Relaxed structures: I4/mmm Pt2Si(100) on R-3m Ba3V2O8(0001)

5 cells of Pt2Si(100) on 4 of Ba3V2O8(0001), with [001] along [1-210]; the film is strained by +1.2% and −3.4% in the plane and +1.9% along its normal. The learned potential PET-MAD placed the film on the substrate, for up to three pairs of terminations. DFT then relaxed up to 6 Å on each side of the interface, with the rest of the substrate held and the rest of the film rigid, and the same atoms of each slab alone.

The interface (36 Ba, 96 O, 60 Pt, 30 Si and 24 V atoms), relaxed in r2SCAN+rVV10:
246
Lattice="5.7508 0 0 0 19.9212 0 0 0 46.08" pbc="T T F"
Ba 0.006 -0.002 6.824
Ba 2.881 4.979 6.824
Ba 0.006 9.959 6.824
Ba 2.881 14.939 6.824
O 2.853 0.064 7.273
O 4.268 2.442 7.283
O 1.503 2.477 7.286
O 5.729 5.044 7.273
O 1.392 7.423 7.283
O 4.378 7.457 7.286
O 2.853 10.025 7.273
O 1.503 12.437 7.286
O 4.268 12.403 7.283
O 5.729 15.005 7.273
O 1.392 17.383 7.283
O 4.378 17.418 7.286
V 2.876 1.658 7.874
V 0.001 6.638 7.874
V 2.876 11.618 7.874
V 0.001 16.599 7.874
O 2.874 4.974 9.291
O 5.75 9.954 9.291
O 2.874 14.935 9.291
O 5.75 19.915 9.291
Ba 0.001 3.327 9.364
Ba 2.877 8.307 9.364
Ba 0.001 13.287 9.364
Ba 2.877 18.268 9.364
O 2.877 1.642 9.586
O 0.001 6.622 9.586
O 2.877 11.602 9.586
O 0.001 16.583 9.586
V 0 0 11.001
V 2.875 4.98 11.001
V 0 9.961 11.001
V 2.875 14.941 11.001
O 0 1.615 11.568
O 1.476 4.173 11.568
O 4.274 4.173 11.568
O 2.875 6.596 11.568
O 1.399 9.153 11.568
O 4.352 9.153 11.568
O 0 11.576 11.568
O 1.476 14.133 11.568
O 4.274 14.133 11.568
O 2.875 16.556 11.568
O 1.399 19.113 11.568
O 4.352 19.113 11.568
Ba 2.875 1.66 12.142
Ba 0 6.64 12.142
Ba 2.875 11.621 12.142
Ba 0 16.601 12.142
Ba 0 3.32 13.774
Ba 2.875 8.3 13.774
Ba 0 13.281 13.774
Ba 2.875 18.261 13.774
O 1.399 0.808 14.348
O 4.352 0.808 14.348
O 2.875 3.365 14.348
O 1.476 5.788 14.348
O 4.274 5.788 14.348
O 0 8.345 14.348
O 1.399 10.768 14.348
O 4.352 10.768 14.348
O 2.875 13.325 14.348
O 1.476 15.749 14.348
O 4.274 15.749 14.348
O 0 18.306 14.348
V 0 0 14.931
V 2.875 4.98 14.931
V 0 9.961 14.931
V 2.875 14.941 14.931
O 0 3.32 16.376
O 2.875 8.3 16.376
O 0 13.281 16.376
O 2.875 18.261 16.376
Ba 2.875 1.66 16.506
Ba 0 6.64 16.506
Ba 2.875 11.621 16.506
Ba 0 16.601 16.506
O 0 0 16.635
O 2.875 4.98 16.635
O 0 9.961 16.635
O 2.875 14.941 16.635
V 0 3.32 18.08
V 2.875 8.3 18.08
V 0 13.281 18.08
V 2.875 18.261 18.08
O 1.399 2.512 18.663
O 4.352 2.512 18.663
O 0 4.936 18.663
O 1.476 7.493 18.663
O 4.274 7.493 18.663
O 2.875 9.916 18.663
O 1.399 12.473 18.663
O 4.352 12.473 18.663
O 0 14.896 18.663
O 1.476 17.453 18.663
O 4.274 17.453 18.663
O 2.875 19.877 18.663
Ba 0 0 19.238
Ba 2.875 4.98 19.238
Ba 0 9.961 19.238
Ba 2.875 14.941 19.238
Ba 2.875 1.66 20.869
Ba 0 6.64 20.869
Ba 2.875 11.621 20.869
Ba 0 16.601 20.869
O 0 1.705 21.443
O 1.399 4.128 21.443
O 4.352 4.128 21.443
O 2.875 6.685 21.443
O 1.476 9.108 21.443
O 4.274 9.108 21.443
O 0 11.665 21.443
O 1.399 14.089 21.443
O 4.352 14.089 21.443
O 2.875 16.646 21.443
O 1.476 19.069 21.443
O 4.274 19.069 21.443
V -0.001 3.32 21.994
V 2.876 8.302 22.024
V 5.75 13.28 21.996
V 2.876 18.261 22.014
O 2.764 1.558 23.451
O 0.03 6.74 23.539
O 2.782 11.502 23.474
O 0.117 16.543 23.454
Ba 0.03 0.007 23.636
Ba 2.807 14.992 23.641
O 5.733 3.333 23.694
Ba 2.871 5.04 23.656
O 2.875 8.273 23.735
Ba 0.036 9.942 23.662
O 0.01 13.259 23.696
O 2.881 18.227 23.721
V 2.838 1.64 25.158
V 2.845 11.591 25.18
V 0.008 16.607 25.161
V 0.029 6.67 25.25
O 4.253 0.874 25.73
O 2.865 3.263 25.678
O 2.858 13.216 25.699
O 4.348 15.819 25.712
O 5.721 18.215 25.712
O 1.471 0.864 25.826
O 1.414 5.857 25.812
O 4.389 5.853 25.812
O 1.489 10.795 25.845
O 4.257 10.819 25.764
O 1.359 15.818 25.848
O 0.024 8.246 25.937
Ba 5.689 3.288 26.117
Ba 5.674 13.305 26.114
Ba 2.914 18.258 26.227
Ba 2.928 8.318 26.287
Si 0.176 8.282 28.981
Si 0.214 0.323 29.1
Si 0.219 16.239 29.112
Pt 1.571 6.313 29.227
Pt 4.562 6.298 29.216
Pt 1.576 10.25 29.218
Pt 4.565 10.264 29.217
Pt 1.593 2.319 29.296
Pt 4.621 2.317 29.335
Si 0.217 4.326 29.3
Si 0.218 12.235 29.295
Pt 1.599 14.241 29.294
Pt 4.625 14.245 29.338
Pt 1.546 18.244 29.329
Pt 4.603 18.241 29.302
Si 3.078 6.319 31.115
Si 3.077 10.245 31.113
Pt 1.652 0.322 31.237
Pt 4.515 0.311 31.238
Si 3.081 2.3 31.177
Pt 1.633 8.283 31.188
Pt 4.521 8.281 31.183
Si 3.082 14.261 31.178
Pt 1.653 16.241 31.237
Pt 4.515 16.251 31.24
Si 3.087 18.243 31.162
Pt 1.67 4.318 31.259
Pt 4.495 4.321 31.262
Pt 1.669 12.243 31.257
Pt 4.495 12.241 31.261
Si 0.207 0.314 33.196
Pt 1.646 2.31 33.218
Pt 4.516 2.307 33.218
Si 0.204 4.313 33.211
Pt 1.651 6.309 33.203
Pt 4.507 6.309 33.202
Si 0.203 8.282 33.177
Pt 1.651 10.256 33.204
Pt 4.506 10.253 33.202
Si 0.204 12.249 33.211
Pt 1.647 14.253 33.218
Pt 4.516 14.255 33.218
Si 0.207 16.248 33.197
Pt 1.651 18.242 33.209
Pt 4.515 18.242 33.214
Pt 1.638 0.313 35.21
Pt 4.524 0.313 35.211
Si 3.081 2.306 35.225
Pt 1.638 4.298 35.21
Pt 4.524 4.297 35.211
Si 3.081 6.291 35.225
Pt 1.638 8.282 35.21
Pt 4.524 8.281 35.211
Si 3.081 10.275 35.225
Pt 1.638 12.266 35.21
Pt 4.524 12.265 35.211
Si 3.081 14.259 35.225
Pt 4.524 16.25 35.211
Pt 1.638 16.25 35.21
Si 3.081 18.243 35.225
Pt 1.635 2.303 37.185
Pt 4.526 2.304 37.185
Pt 1.635 6.287 37.185
Pt 4.526 6.288 37.185
Pt 1.635 10.272 37.185
Pt 4.526 10.273 37.185
Pt 1.635 14.256 37.185
Pt 4.526 14.257 37.185
Pt 1.635 18.24 37.185
Pt 4.526 18.241 37.185
Si 0.208 0.312 37.286
Si 0.208 4.297 37.286
Si 0.208 8.281 37.286
Si 0.208 12.265 37.286
Si 0.208 16.249 37.286
Pt 1.702 0.31 39.146
Pt 4.473 0.311 39.148
Pt 1.702 4.294 39.146
Pt 4.473 4.296 39.148
Pt 1.702 8.278 39.146
Pt 4.473 8.28 39.148
Pt 1.702 12.262 39.146
Pt 4.473 12.264 39.148
Pt 1.702 16.247 39.146
Pt 4.473 16.248 39.148
Si 3.085 2.305 39.252
Si 3.085 6.289 39.252
Si 3.085 10.273 39.252
Si 3.085 14.258 39.252
Si 3.085 18.242 39.252

The strained slab of I4/mmm Pt2Si(100) alone (60 Pt and 30 Si atoms), relaxed in r2SCAN+rVV10:
90
Lattice="5.7508 0 0 0 19.9212 0 0 0 24" pbc="T T F"
Si 0.196 0.315 6.929
Si 0.196 4.299 6.929
Si 0.196 8.283 6.929
Si 0.197 12.267 6.929
Si 0.196 16.252 6.929
Pt 1.556 2.307 7.071
Pt 4.588 2.307 7.071
Pt 1.556 6.291 7.071
Pt 4.588 6.291 7.071
Pt 1.556 10.275 7.071
Pt 4.588 10.275 7.071
Pt 1.556 14.259 7.071
Pt 4.588 14.259 7.071
Pt 1.556 18.244 7.071
Pt 4.588 18.244 7.071
Si 3.072 2.307 8.931
Si 3.072 6.291 8.932
Si 3.072 10.275 8.931
Si 3.072 14.259 8.931
Si 3.072 18.244 8.931
Pt 1.643 0.315 9.018
Pt 4.5 0.315 9.018
Pt 1.643 4.299 9.018
Pt 4.5 4.299 9.018
Pt 1.643 8.283 9.018
Pt 4.5 8.283 9.018
Pt 1.643 12.267 9.018
Pt 4.5 12.267 9.018
Pt 1.643 16.252 9.018
Pt 4.5 16.251 9.018
Si 0.196 0.314 10.978
Pt 1.64 2.307 10.994
Pt 4.503 2.307 10.994
Si 0.196 4.299 10.978
Pt 1.64 6.291 10.994
Pt 4.503 6.291 10.994
Si 0.196 8.283 10.978
Pt 1.64 10.275 10.994
Pt 4.503 10.275 10.994
Si 0.196 12.267 10.978
Pt 1.64 14.259 10.994
Pt 4.503 14.259 10.994
Si 0.196 16.251 10.978
Pt 1.64 18.244 10.994
Pt 4.503 18.244 10.994
Pt 1.628 0.315 12.992
Pt 4.514 0.314 12.993
Si 3.071 2.308 13.007
Pt 1.628 4.299 12.992
Pt 4.514 4.298 12.993
Si 3.071 6.292 13.007
Pt 1.628 8.283 12.992
Pt 4.514 8.283 12.993
Si 3.071 10.276 13.007
Pt 1.628 12.268 12.992
Pt 4.514 12.267 12.993
Si 3.071 14.26 13.007
Pt 1.628 16.252 12.992
Pt 4.514 16.251 12.993
Si 3.071 18.245 13.007
Pt 1.625 2.305 14.967
Pt 4.516 2.305 14.967
Pt 1.625 6.289 14.967
Pt 4.516 6.29 14.967
Pt 1.625 10.273 14.967
Pt 4.516 10.274 14.967
Pt 1.625 14.258 14.967
Pt 4.516 14.258 14.967
Pt 1.625 18.242 14.967
Pt 4.516 18.242 14.967
Si 0.198 0.314 15.069
Si 0.198 4.298 15.069
Si 0.198 8.282 15.069
Si 0.198 12.267 15.069
Si 0.198 16.251 15.069
Pt 1.692 0.311 16.928
Pt 4.463 0.313 16.931
Pt 1.692 4.295 16.928
Pt 4.463 4.297 16.931
Pt 1.692 8.28 16.928
Pt 4.463 8.281 16.931
Pt 1.692 12.264 16.928
Pt 4.463 12.266 16.931
Pt 1.692 16.248 16.928
Pt 4.463 16.25 16.931
Si 3.075 2.306 17.035
Si 3.075 6.291 17.035
Si 3.075 10.275 17.035
Si 3.075 14.259 17.035
Si 3.075 18.243 17.035
